Relaxed crystal structures

Pr5Ru3Al2 (I213), relaxed in r2SCAN:
{"group": "I2_13", "cell": {"a": 9.92}, "sites": [["Pr", "8a", 0.1065, 0.1065, 0.1065], ["Pr", "12b", 0.4343, 0, 0.25], ["Ru", "12b", 0.8658, 0, 0.25], ["Al", "8a", 0.2942, 0.2942, 0.2942]]}

PrAlSi (I41md), relaxed in r2SCAN:
{"group": "I4_1md", "cell": {"a": 4.263, "c": 14.603}, "sites": [["Pr", "4a", 0, 0, 0], ["Al", "4a", 0, 0, 0.4163], ["Si", "4a", 0, 0, 0.5826]]}

PrAlSi2 (P-3m1), relaxed in r2SCAN:
{"group": "P-3m1", "cell": {"a": 4.165, "c": 11.281}, "sites": [["Pr", "2c", 0, 0, 0.1815], ["Al", "2d", "1/3", "2/3", 0.4173], ["Si", "2d", "1/3", "2/3", 0.6431], ["Si", "2d", "1/3", "2/3", 0.0049]]}

Pr2Al5Si (Amm2), relaxed in r2SCAN:
{"group": "Amm2", "cell": {"a": 4.572, "b": 6.478, "c": 11.304}, "sites": [["Pr", "2a", 0, 0, 0.667], ["Pr", "2b", 0.5, 0, 0.3276], ["Si", "2a", 0, 0, 0.1288], ["Al", "4d", 0, 0.2079, 0.9316], ["Al", "2b", 0.5, 0, 0.8587], ["Al", "4e", 0.5, 0.2091, 0.0668]]}

PrBeAl2 (Cmcm), relaxed in r2SCAN:
{"group": "Cmcm", "cell": {"a": 3.919, "b": 11.323, "c": 6.96}, "sites": [["Pr", "4c", 0, 0.4484, 0.25], ["Be", "4c", 0, 0.7321, 0.25], ["Al", "8f", 0, 0.1687, 0.0618]]}

LiPrAl2 (Cmcm), relaxed in r2SCAN:
{"group": "Cmcm", "cell": {"a": 4.208, "b": 11.285, "c": 7.216}, "sites": [["Pr", "4c", 0, 0.4466, 0.25], ["Li", "4c", 0, 0.7236, 0.25], ["Al", "8f", 0, 0.1705, 0.0593]]}

Pr4Al3Si5 (Pmm2), relaxed in r2SCAN:
{"group": "Pmm2", "cell": {"a": 4.281, "b": 4.273, "c": 14.339}, "sites": [["Pr", "1a", 0, 0, 0], ["Pr", "1b", 0, 0.5, 0.2561], ["Pr", "1d", 0.5, 0.5, 0.4951], ["Pr", "1c", 0.5, 0, 0.7459], ["Si", "1a", 0, 0, 0.4141], ["Al", "1b", 0, 0.5, 0.6621], ["Al", "1d", 0.5, 0.5, 0.9152], ["Al", "1c", 0.5, 0, 0.1688], ["Si", "1a", 0, 0, 0.5774], ["Si", "1b", 0, 0.5, 0.8311], ["Si", "1d", 0.5, 0.5, 0.0845], ["Si", "1c", 0.5, 0, 0.3374]]}
